Relaxed structures from a DFT study of interstitial C in Al7BN8 (Cm)

They can include metastable forms and reference structures, such as a clean host or a free molecule. Learned potentials proposed many of the starting structures, and made any amorphous part.

A periodic cell (Al105B15CN120), relaxed in r2SCAN:
241
Lattice="9.7746 -9.1373 5.2844 -9.7746 -9.1373 -5.2844 4.8652 -9.1373 -10.5552" pbc="T T T"
Al 0.052 -16.771 -13.153
Al 0.05 -22.86 -13.135
Al 0.051 -19.791 -13.138
N -1.866 -19.68 -13.081
N -1.864 -16.883 -13.088
Al -4.825 -16.74 -13.14
Al 0.063 -13.702 -13.149
N 0.802 -21.326 -12.297
B -2.446 -18.268 -12.277
N 0.641 -18.278 -12.28
N -4.238 -15.232 -12.277
Al -2.4 -15.234 -12.271
N 0.799 -15.242 -12.318
N 2.958 -15.249 -10.767
N 2.967 -21.328 -10.681
N -1.912 -18.278 -10.682
N -1.916 -12.188 -10.687
Al -0.013 -18.28 -10.562
Al 0.095 -15.257 -10.565
Al -4.894 -15.227 -10.559
Al -0.021 -12.194 -10.568
N 3.173 -12.194 -10.605
Al 4.858 -9.152 -10.557
N 3.122 -24.375 -10.536
Al 0.114 -21.327 -10.538
N 3.123 -18.282 -10.542
N -1.775 -15.245 -10.546
Al 2.446 -13.688 -9.761
Al 2.489 -16.782 -9.666
Al -2.403 -16.726 -9.65
N 0.559 -13.718 -9.678
N 5.558 -13.741 -9.677
N 5.479 -25.925 -9.636
Al 2.485 -22.882 -9.647
N 5.484 -22.825 -9.637
N 0.603 -19.778 -9.644
Al 2.485 -19.773 -9.65
N 5.488 -19.828 -9.636
N 0.609 -16.783 -9.645
N -4.279 -16.727 -9.638
N 5.482 -16.723 -9.635
N -4.267 -13.735 -9.639
Al -2.385 -13.746 -9.65
Al 2.492 -10.761 -9.611
N 0.606 -10.71 -9.625
N 5.491 -10.643 -9.633
N 3.303 -14.136 -8.021
C 2.651 -12.948 -7.954
Al 4.948 -22.862 -7.858
Al 0.064 -19.81 -7.866
Al 4.952 -19.809 -7.857
Al 9.839 -19.82 -7.86
Al 4.965 -16.811 -7.857
Al 9.854 -16.754 -7.856
Al 0.068 -16.736 -7.871
Al 5.178 -13.814 -7.883
Al -4.805 -13.695 -7.863
Al 0.085 -13.685 -7.871
Al -4.81 -10.675 -7.865
Al 4.958 -10.658 -7.853
Al 0.035 -10.605 -7.857
N 3.031 -22.964 -7.802
N 7.918 -22.726 -7.802
N 7.923 -19.938 -7.802
N 3.034 -19.704 -7.804
N 3.044 -16.999 -7.802
N -1.842 -16.62 -7.807
N 7.941 -16.649 -7.793
N -1.833 -13.826 -7.8
N 7.9 -13.834 -7.805
N -6.725 -10.785 -7.811
N 3.051 -10.616 -7.76
N -1.869 -10.521 -7.805
N 3.033 -7.44 -7.795
N 0.652 -21.318 -6.999
Al 2.493 -21.33 -6.978
N 5.704 -21.334 -7.016
B 7.333 -21.332 -6.998
N 10.43 -21.329 -6.996
N 0.816 -18.279 -7.026
B 2.464 -18.314 -7.027
N 5.554 -18.308 -6.987
Al 7.395 -18.298 -6.977
N 10.591 -18.289 -7.012
N 5.772 -15.314 -6.986
B 7.362 -15.298 -6.969
N -4.051 -15.228 -7.021
B -2.424 -15.222 -7.004
N 0.693 -15.214 -7.008
N 10.42 -15.234 -6.992
B -7.305 -12.181 -7.02
N -4.217 -12.184 -7.001
Al -2.378 -12.179 -6.982
N 5.503 -12.221 -7.016
Al 7.369 -12.181 -6.983
N -4.071 -9.139 -7.018
B -2.443 -9.141 -7.004
N 0.643 -9.106 -6.986
N 5.709 -9.135 -7.006
Al 2.481 -9.036 -6.953
Al 2.517 -15.438 -6.944
N 0.723 -12.099 -6.944
B 2.386 -11.92 -6.858
N 2.981 -18.282 -5.394
N 12.737 -18.301 -5.391
N -1.897 -15.225 -5.405
N 7.882 -15.246 -5.39
N -6.767 -12.174 -5.418
N -1.915 -9.14 -5.405
N 2.981 -6.078 -5.396
N 3.139 -21.323 -5.256
Al 5.016 -21.329 -5.257
Al 0.136 -18.276 -5.267
Al 4.88 -18.288 -5.274
N 8.031 -18.286 -5.252
Al 0.002 -15.219 -5.287
Al 5.019 -15.243 -5.252
Al 9.775 -15.24 -5.269
Al -4.874 -12.18 -5.288
Al 4.86 -12.181 -5.282
N 8.007 -12.187 -5.261
N 2.957 -12.115 -5.337
N -6.637 -9.143 -5.26
Al -4.762 -9.139 -5.264
Al -0.016 -9.122 -5.272
Al 5.001 -9.132 -5.252
Al 0.127 -6.084 -5.264
Al 9.915 -18.292 -5.249
N 3.135 -15.236 -5.24
N -1.784 -12.182 -5.239
Al 0.079 -12.161 -5.203
N 3.125 -9.106 -5.232
N 0.617 -19.822 -4.365
Al 2.498 -19.834 -4.369
N 5.499 -19.782 -4.357
Al 7.376 -19.772 -4.369
Al -2.375 -16.787 -4.373
N 5.5 -16.789 -4.354
Al 7.385 -16.798 -4.361
N 0.616 -16.722 -4.365
N 10.387 -16.738 -4.351
Al 12.267 -16.736 -4.361
N -4.28 -13.686 -4.36
Al -2.4 -13.68 -4.36
N 0.605 -13.724 -4.356
Al 2.483 -13.723 -4.37
N 5.487 -13.682 -4.37
Al 7.375 -13.681 -4.373
N 10.379 -13.735 -4.356
N -4.278 -10.683 -4.36
Al -2.402 -10.685 -4.359
N 5.492 -10.686 -4.365
Al 7.373 -10.694 -4.369
Al -7.268 -10.634 -4.373
Al -7.279 -7.654 -4.376
N -4.276 -7.591 -4.374
Al -2.395 -7.583 -4.383
N 0.613 -7.627 -4.358
N 0.617 -4.538 -4.367
Al 2.497 -4.533 -4.364
Al 2.497 -16.734 -4.342
N 0.597 -10.611 -4.334
Al 2.478 -10.579 -4.318
Al 2.493 -7.618 -4.349
Al 0.075 -16.768 -2.582
Al 4.96 -16.744 -2.576
Al 9.833 -16.744 -2.578
Al 0.074 -13.698 -2.573
Al 4.954 -13.716 -2.585
Al 9.837 -13.689 -2.579
Al 0.064 -10.664 -2.561
Al 4.959 -10.643 -2.58
Al 0.073 -7.601 -2.584
Al 4.961 -7.621 -2.577
N -1.844 -7.508 -2.552
N -1.838 -4.697 -2.559
Al 0.078 -4.579 -2.591
N -1.838 -16.877 -2.526
N 7.918 -16.874 -2.52
N 3.042 -16.633 -2.512
N 3.037 -13.827 -2.526
N -1.843 -13.586 -2.522
N 7.918 -13.579 -2.531
N -1.851 -10.792 -2.517
N 7.92 -10.783 -2.527
N 3.041 -10.515 -2.495
N 3.046 -7.732 -2.512
N 3.055 -4.443 -2.522
N 0.848 -3.046 -1.752
N 0.664 -18.279 -1.718
Al 2.504 -18.283 -1.7
Al -2.378 -15.234 -1.706
N 0.826 -15.234 -1.739
B 2.455 -15.231 -1.716
N 5.542 -15.227 -1.722
Al 7.383 -15.225 -1.71
N 10.591 -15.216 -1.736
B 12.232 -15.211 -1.728
B -2.428 -12.186 -1.72
N 0.662 -12.182 -1.716
Al 2.503 -12.179 -1.702
N 5.705 -12.181 -1.745
B 7.338 -12.181 -1.726
Al -2.384 -9.139 -1.712
N 0.826 -9.131 -1.73
B 2.461 -9.132 -1.704
N 5.551 -9.133 -1.716
Al 7.392 -9.133 -1.707
B -2.42 -6.118 -1.744
N 0.667 -6.09 -1.724
Al 2.507 -6.089 -1.704
Al -2.366 -3.044 -1.747
N 2.98 -15.233 -0.123
N 7.866 -12.181 -0.132
N 2.987 -9.133 -0.111
Al 0.133 -15.237 0.02
Al 4.88 -15.23 -0.005
N 8.023 -15.231 0.012
Al 0.001 -12.189 0
N 3.14 -12.186 0.023
Al 5.017 -12.183 0.016
Al 9.767 -12.181 0.001
Al 0.134 -9.14 0.022
Al 4.888 -9.138 0.001
N 8.033 -9.135 0.015
Al -0.005 -6.087 -0.013
N 3.165 -6.105 0.014
Al 5.036 -6.102 0.019
Al 0.169 -3.055 0.004
Al 2.501 -13.678 0.911
N 5.501 -13.732 0.909
Al 7.383 -13.739 0.897
Al 2.505 -10.695 0.912
N 5.507 -10.636 0.915
Al 7.388 -10.625 0.901
Al 2.508 -7.58 0.916
N 5.521 -7.646 0.92
Al 2.557 -4.598 0.876
Al 9.855 -10.652 2.697
N 7.939 -10.531 2.737
B 7.353 -9.156 3.567

A periodic cell (Al105B15CN120, charge -2), relaxed in r2SCAN:
241
Lattice="9.7746 -9.1373 5.2844 -9.7746 -9.1373 -5.2844 4.8652 -9.1373 -10.5552" pbc="T T T"
Al 0.067 -22.859 -13.129
Al 0.083 -19.777 -13.133
N -1.81 -19.65 -13.092
N -1.838 -16.86 -13.085
Al -4.839 -16.743 -13.133
Al 0.067 -13.696 -13.148
N 0.819 -21.32 -12.291
B -2.424 -18.25 -12.27
N 0.659 -18.262 -12.268
N -4.23 -15.219 -12.279
Al -2.391 -15.226 -12.267
N 0.801 -15.234 -12.319
N 2.966 -15.28 -10.841
N 2.977 -21.318 -10.675
N -1.893 -18.276 -10.668
N -1.902 -12.182 -10.681
Al -4.889 -15.228 -10.561
Al -0.003 -12.175 -10.56
N 3.142 -12.18 -10.555
N 3.129 -24.367 -10.531
Al 0.121 -21.322 -10.535
Al 4.872 -21.318 -10.547
Al 0.002 -18.273 -10.547
N 3.121 -18.261 -10.515
N -1.758 -15.235 -10.539
Al 0.116 -15.242 -10.549
Al 4.861 -15.191 -10.528
Al 2.457 -13.752 -9.849
Al -2.398 -16.728 -9.65
N 0.592 -13.681 -9.653
N 5.564 -13.707 -9.652
Al 2.524 -10.633 -9.693
N 5.576 -10.631 -9.702
N 5.478 -25.921 -9.63
Al 2.492 -22.873 -9.641
N 5.49 -22.819 -9.634
N 0.614 -19.777 -9.635
Al 2.492 -19.764 -9.635
N 5.488 -19.818 -9.631
N 0.62 -16.771 -9.629
N -4.279 -16.734 -9.644
Al 2.509 -16.743 -9.6
N 5.468 -16.712 -9.62
N -4.259 -13.734 -9.64
Al -2.378 -13.74 -9.645
N 0.627 -10.693 -9.632
N 3.198 -14.37 -8.35
N 3.24 -10.216 -8.102
Al 4.952 -22.846 -7.853
Al 0.051 -19.824 -7.866
Al 9.838 -19.809 -7.861
Al 0.075 -16.761 -7.853
Al 9.841 -16.745 -7.86
Al -4.799 -13.698 -7.863
Al -4.799 -10.679 -7.862
Al 5.004 -10.582 -7.928
N 3.04 -22.935 -7.801
N 7.924 -22.713 -7.796
N 7.922 -19.926 -7.796
Al 4.951 -19.789 -7.848
N 3.041 -19.721 -7.797
Al 4.924 -16.747 -7.836
N -1.85 -16.636 -7.807
N 7.937 -16.641 -7.798
N -1.832 -13.841 -7.802
N 7.943 -13.826 -7.794
Al 0.094 -13.748 -7.849
Al 4.974 -13.72 -7.843
N -6.717 -10.796 -7.799
Al 0.127 -10.652 -7.837
N -1.815 -10.543 -7.798
N 3.022 -7.348 -7.769
N 3.014 -17.036 -7.728
C 3.192 -13.437 -7.124
N 5.596 -12.099 -7.066
N 0.647 -21.328 -6.994
Al 2.491 -21.327 -6.976
N 5.713 -21.32 -7.008
B 7.34 -21.319 -6.992
N 10.431 -21.321 -6.997
N 0.8 -18.311 -7.013
B 2.467 -18.317 -7.007
N 5.545 -18.279 -6.989
Al 7.385 -18.275 -6.976
N 10.582 -18.277 -7.025
N 0.658 -15.263 -6.981
N 5.762 -15.257 -6.998
N -4.057 -15.234 -7.02
B -2.424 -15.235 -7.003
B 7.339 -15.247 -6.977
N 10.431 -15.238 -6.987
B -7.29 -12.188 -6.999
N -4.198 -12.189 -7.003
Al -2.355 -12.188 -6.979
Al 7.4 -12.155 -6.999
N -4.049 -9.145 -7.025
B -2.416 -9.145 -7.004
N 0.67 -9.12 -6.981
N 5.767 -9.094 -7.004
Al 2.52 -9.017 -7.004
Al 2.513 -15.346 -6.928
N 0.754 -12.206 -6.921
B 2.241 -12.503 -6.559
N 12.742 -18.248 -5.505
N 2.981 -18.334 -5.365
N -1.904 -15.234 -5.407
N 7.888 -15.236 -5.385
N -6.73 -12.186 -5.42
Al 4.758 -12.243 -5.418
N -1.901 -9.137 -5.412
N 2.987 -6.069 -5.385
N 3.143 -21.334 -5.251
Al 5.022 -21.323 -5.252
Al 0.122 -18.3 -5.263
Al 4.881 -18.28 -5.27
N 8.033 -18.279 -5.251
Al 9.912 -18.281 -5.252
Al -0.002 -15.254 -5.272
Al 4.97 -15.225 -5.278
Al 9.777 -15.236 -5.266
Al -4.848 -12.186 -5.282
N 8.027 -12.186 -5.263
Al 5.005 -9.154 -5.273
N -6.605 -9.132 -5.257
Al -4.738 -9.135 -5.267
Al -0.005 -9.118 -5.277
N 3.122 -9.108 -5.251
Al 0.131 -6.083 -5.267
N 3.111 -15.356 -5.156
N -1.775 -12.186 -5.23
Al 0.084 -12.182 -5.176
N 2.858 -12.132 -5.143
Al 2.496 -19.858 -4.352
N 0.613 -19.842 -4.359
N 5.517 -19.779 -4.352
Al 7.399 -19.767 -4.355
Al -2.383 -16.788 -4.386
N 5.508 -16.78 -4.36
Al 7.382 -16.785 -4.369
N -4.259 -13.692 -4.356
Al -2.384 -13.688 -4.354
N 5.468 -13.676 -4.389
Al 7.349 -13.672 -4.395
N 10.39 -13.732 -4.354
N -4.252 -10.68 -4.36
Al -2.379 -10.683 -4.354
N 5.455 -10.724 -4.398
Al 7.339 -10.709 -4.393
Al -7.219 -10.638 -4.383
Al -7.274 -7.658 -4.362
N -4.257 -7.585 -4.375
Al -2.382 -7.584 -4.395
N 0.619 -7.622 -4.356
Al 2.501 -7.618 -4.362
N 0.619 -4.544 -4.361
Al 2.501 -4.539 -4.357
N 0.597 -16.762 -4.349
Al 2.477 -16.809 -4.312
N 10.403 -16.737 -4.349
Al 12.288 -16.742 -4.349
N 0.583 -13.761 -4.332
Al 2.478 -13.811 -4.335
N 0.562 -10.601 -4.322
Al 2.45 -10.552 -4.297
N -1.842 -16.86 -2.555
Al 0.069 -16.774 -2.575
Al 9.85 -16.758 -2.575
Al 4.962 -16.748 -2.586
Al 0.073 -13.708 -2.557
Al 4.948 -13.723 -2.607
Al 9.828 -13.692 -2.585
Al 4.948 -10.656 -2.613
Al -4.8 -7.626 -2.596
Al 0.08 -7.594 -2.577
Al 4.959 -7.629 -2.583
N -1.836 -7.515 -2.574
N -1.835 -4.682 -2.564
Al 0.081 -4.579 -2.582
N 7.933 -16.88 -2.524
N 3.046 -16.658 -2.483
N 3.031 -13.865 -2.486
N -1.838 -13.582 -2.509
N 7.907 -13.58 -2.542
N -1.846 -10.783 -2.503
N 7.903 -10.796 -2.54
Al 0.061 -10.658 -2.546
N 3.027 -10.502 -2.478
N 3.043 -7.73 -2.513
N 3.059 -4.449 -2.518
B -2.408 -6.135 -1.759
N 0.669 -18.282 -1.723
Al 2.508 -18.293 -1.683
Al -2.373 -15.234 -1.703
N 0.826 -15.244 -1.725
B 2.465 -15.239 -1.7
N 5.545 -15.23 -1.726
Al 7.386 -15.229 -1.72
N 10.582 -15.209 -1.736
B 12.24 -15.198 -1.74
B -2.424 -12.18 -1.71
N 0.662 -12.184 -1.711
Al 2.503 -12.188 -1.706
N 5.692 -12.188 -1.75
B 7.327 -12.188 -1.742
Al -2.371 -9.124 -1.692
N 0.822 -9.125 -1.717
B 2.461 -9.137 -1.694
N 5.54 -9.148 -1.726
Al 7.382 -9.148 -1.717
N 0.668 -6.087 -1.708
Al 2.506 -6.087 -1.691
N 0.848 -3.051 -1.744
Al -2.363 -3.033 -1.733
N 2.984 -15.236 -0.102
N 7.861 -12.187 -0.139
N 2.981 -9.126 -0.102
Al 0.137 -15.236 0.028
Al 4.883 -15.232 -0.008
N 8.026 -15.226 0.006
N 3.134 -12.182 0.026
Al 5.011 -12.185 0.009
Al 9.762 -12.192 0.003
Al 0.128 -9.122 0.038
Al 4.881 -9.14 -0.005
N 8.018 -9.148 0.009
N 3.159 -6.098 0.028
Al 5.028 -6.1 0.024
Al 0.173 -3.047 0.028
Al 0 -0.015 0
Al 2.506 -13.677 0.919
N 5.501 -13.732 0.908
Al 7.383 -13.737 0.896
Al 2.503 -10.687 0.918
N 5.501 -10.64 0.911
Al 7.383 -10.635 0.898
Al 2.49 -7.569 0.93
N 5.515 -7.65 0.915
Al 2.541 -4.589 0.913
Al 9.858 -10.658 2.704
N 7.942 -10.537 2.726
B 7.362 -9.114 3.547

A periodic cell (Al105B15CN120, charge -1, atomic moments summing to 0.6 μB), relaxed in r2SCAN:
241
Lattice="9.7746 -9.1373 5.2844 -9.7746 -9.1373 -5.2844 4.8652 -9.1373 -10.5552" pbc="T T T"
Al 0.067 -22.857 -13.135
Al 0.059 -19.79 -13.137
N -1.856 -19.679 -13.083
N -1.858 -16.886 -13.093
Al -4.82 -16.746 -13.139
Al 0.073 -13.701 -13.144
N 0.815 -21.322 -12.295
B -2.443 -18.278 -12.28
N 0.648 -18.278 -12.279
N 0.806 -15.252 -12.332
N -4.234 -15.233 -12.283
Al -2.397 -15.237 -12.273
N 2.963 -15.262 -10.772
N 2.977 -21.325 -10.679
N -1.905 -18.283 -10.686
N -1.916 -12.178 -10.694
Al -0.007 -18.28 -10.561
N -1.781 -15.261 -10.554
Al 0.087 -15.265 -10.582
Al -4.876 -15.224 -10.557
Al -0.021 -12.185 -10.584
N 3.132 -24.371 -10.533
Al 0.123 -21.323 -10.54
N 3.133 -18.282 -10.538
N 3.149 -12.216 -10.531
N 0.529 -13.719 -9.76
N 0.617 -16.784 -9.653
Al 2.5 -16.783 -9.653
Al 2.427 -13.738 -9.702
N 5.611 -13.732 -9.699
N 5.485 -25.922 -9.637
Al 2.495 -22.878 -9.645
N 5.494 -22.821 -9.636
N 0.612 -19.778 -9.645
Al 2.494 -19.774 -9.646
N 5.497 -19.823 -9.636
N -4.278 -16.734 -9.642
Al -2.402 -16.733 -9.65
N 5.492 -16.713 -9.627
Al -2.331 -13.75 -9.628
N -4.238 -13.735 -9.639
N 0.6 -10.699 -9.625
Al 2.486 -10.736 -9.604
N 5.5 -10.644 -9.634
N 3.424 -14.234 -8.088
Al 4.956 -22.859 -7.856
Al 0.072 -19.81 -7.865
Al 4.96 -19.804 -7.856
Al 4.962 -16.791 -7.85
Al 0.068 -16.738 -7.876
Al 5.191 -13.813 -7.906
Al -4.782 -13.689 -7.865
Al 0.342 -13.625 -7.882
Al -4.791 -10.673 -7.867
Al 4.94 -10.677 -7.857
Al 0.023 -10.563 -7.85
N 3.042 -22.965 -7.804
N 7.926 -22.727 -7.8
N 7.932 -19.93 -7.804
N 3.046 -19.719 -7.807
N 3.047 -17.03 -7.791
N -1.837 -16.632 -7.813
N 7.962 -16.648 -7.797
N -1.777 -13.831 -7.794
N 7.927 -13.828 -7.804
C 2.44 -13.214 -7.79
N -6.712 -10.782 -7.81
N 3.041 -10.647 -7.774
N -1.876 -10.499 -7.808
N 3.041 -7.444 -7.795
N 0.662 -21.316 -6.996
Al 2.505 -21.334 -6.978
N 5.712 -21.331 -7.02
B 7.34 -21.327 -6.991
N 10.438 -21.318 -7.009
N 0.821 -18.288 -7.029
B 2.471 -18.312 -7.03
N 5.561 -18.299 -6.991
Al 7.401 -18.288 -6.981
N 10.603 -18.283 -7.01
Al 2.527 -15.412 -6.988
N 0.694 -15.257 -7.005
N 5.812 -15.31 -6.985
B 7.379 -15.29 -6.97
N -4.034 -15.222 -7.027
B -2.388 -15.197 -7.019
N 10.437 -15.231 -6.99
B -7.289 -12.175 -7.009
N -4.187 -12.178 -7.005
Al -2.332 -12.195 -6.99
N 5.519 -12.223 -7.016
Al 7.377 -12.182 -6.984
N -4.069 -9.129 -7.02
B -2.44 -9.139 -7.009
N 0.65 -9.069 -6.985
Al 2.488 -9.06 -6.966
N 5.71 -9.146 -7.011
N 0.685 -11.979 -6.894
B 2.343 -11.981 -6.874
N 2.99 -18.283 -5.392
N 12.747 -18.297 -5.389
N -1.888 -15.224 -5.4
N 7.901 -15.239 -5.384
N -6.739 -12.163 -5.423
N -1.906 -9.134 -5.406
N 2.994 -6.076 -5.398
N 3.154 -21.324 -5.256
Al 5.037 -21.332 -5.255
Al 0.151 -18.272 -5.269
Al 4.887 -18.281 -5.278
N 8.035 -18.275 -5.256
Al 0.01 -15.213 -5.305
N 3.149 -15.232 -5.263
Al 5.027 -15.234 -5.267
Al 9.787 -15.234 -5.27
Al -4.846 -12.174 -5.293
Al 4.857 -12.183 -5.288
N 8.019 -12.186 -5.261
N 2.966 -12.11 -5.318
N -6.63 -9.137 -5.263
Al -4.756 -9.135 -5.266
Al -0.004 -9.115 -5.271
Al 5.003 -9.139 -5.256
Al 0.135 -6.078 -5.261
Al 9.915 -18.284 -5.249
N -1.79 -12.172 -5.225
Al 0.068 -12.135 -5.19
N 3.128 -9.111 -5.238
N 0.628 -19.821 -4.362
Al 2.513 -19.832 -4.367
N 5.505 -19.774 -4.363
Al 7.382 -19.764 -4.371
Al -2.358 -16.784 -4.374
N 5.508 -16.78 -4.358
Al 7.391 -16.788 -4.363
N 0.624 -16.717 -4.365
Al 2.506 -16.722 -4.36
N 10.397 -16.73 -4.353
Al 12.276 -16.732 -4.358
N -4.267 -13.683 -4.357
Al -2.386 -13.679 -4.361
N 0.608 -13.715 -4.364
Al 2.488 -13.72 -4.392
N 5.501 -13.681 -4.371
Al 7.384 -13.679 -4.373
N 10.39 -13.729 -4.355
N -4.27 -10.673 -4.356
Al -2.396 -10.676 -4.355
N 5.501 -10.69 -4.365
Al 7.379 -10.694 -4.37
Al -7.259 -10.633 -4.376
Al -7.273 -7.651 -4.377
N -4.268 -7.588 -4.377
Al -2.386 -7.582 -4.384
N 0.624 -7.617 -4.354
Al 2.504 -7.62 -4.354
N 0.627 -4.534 -4.36
Al 2.51 -4.532 -4.361
N 0.597 -10.591 -4.308
Al 2.48 -10.581 -4.318
Al 0.089 -16.764 -2.586
Al 4.966 -16.737 -2.582
Al 9.841 -16.724 -2.578
Al 0.086 -13.693 -2.582
Al 4.958 -13.714 -2.591
Al 9.845 -13.682 -2.578
Al 4.965 -10.641 -2.582
Al -4.808 -7.637 -2.602
Al 0.083 -7.597 -2.58
Al 4.974 -7.616 -2.577
N -1.834 -7.513 -2.554
Al 0.087 -4.577 -2.581
N -1.825 -16.878 -2.522
N 7.924 -16.86 -2.524
N 3.049 -16.624 -2.519
N 3.041 -13.829 -2.532
N -1.831 -13.583 -2.518
N 7.927 -13.574 -2.529
N -1.844 -10.787 -2.508
N 7.928 -10.787 -2.526
Al 0.071 -10.654 -2.546
N 3.048 -10.511 -2.49
N 3.055 -7.731 -2.513
N -1.83 -4.692 -2.546
N 3.067 -4.439 -2.52
N 0.674 -18.274 -1.717
Al 2.515 -18.278 -1.705
Al -2.363 -15.232 -1.706
N 0.834 -15.227 -1.738
B 2.463 -15.224 -1.724
N 5.548 -15.221 -1.721
Al 7.388 -15.218 -1.708
N 10.6 -15.202 -1.734
B 12.242 -15.21 -1.725
B -2.418 -12.183 -1.718
N 0.669 -12.18 -1.712
Al 2.51 -12.179 -1.705
N 5.711 -12.181 -1.744
B 7.345 -12.177 -1.727
Al -2.376 -9.137 -1.707
N 0.836 -9.123 -1.717
B 2.47 -9.129 -1.7
N 5.559 -9.133 -1.716
Al 7.402 -9.133 -1.705
B -2.415 -6.123 -1.737
N 0.677 -6.089 -1.719
Al 2.52 -6.087 -1.7
Al -2.36 -3.054 -1.704
N 0.851 -3.041 -1.742
N 2.988 -15.229 -0.122
N 7.875 -12.179 -0.126
N 2.999 -9.13 -0.106
Al 0.143 -15.233 0.02
Al 4.888 -15.226 -0.004
N 8.029 -15.224 0.015
Al 0.011 -12.185 0.003
N 3.148 -12.183 0.022
Al 5.027 -12.18 0.017
Al 9.777 -12.178 0.004
Al 0.143 -9.129 0.033
Al 4.901 -9.132 0.001
N 8.046 -9.139 0.021
Al 0 -6.072 -0.001
N 3.189 -6.108 0.013
Al 5.06 -6.098 0.013
Al 0.16 -3.06 0.021
Al 0.005 -0.015 0
Al 2.511 -13.674 0.913
N 5.51 -13.729 0.911
Al 7.392 -13.734 0.908
Al 2.514 -10.69 0.913
N 5.518 -10.632 0.915
Al 7.4 -10.625 0.914
Al 2.518 -7.573 0.919
N 5.539 -7.643 0.921
Al 2.592 -4.592 0.87
Al 4.983 -10.674 2.692
Al 9.867 -10.651 2.702
Al 5.004 -7.612 2.698
N 7.95 -10.54 2.76
B 7.365 -9.153 3.572
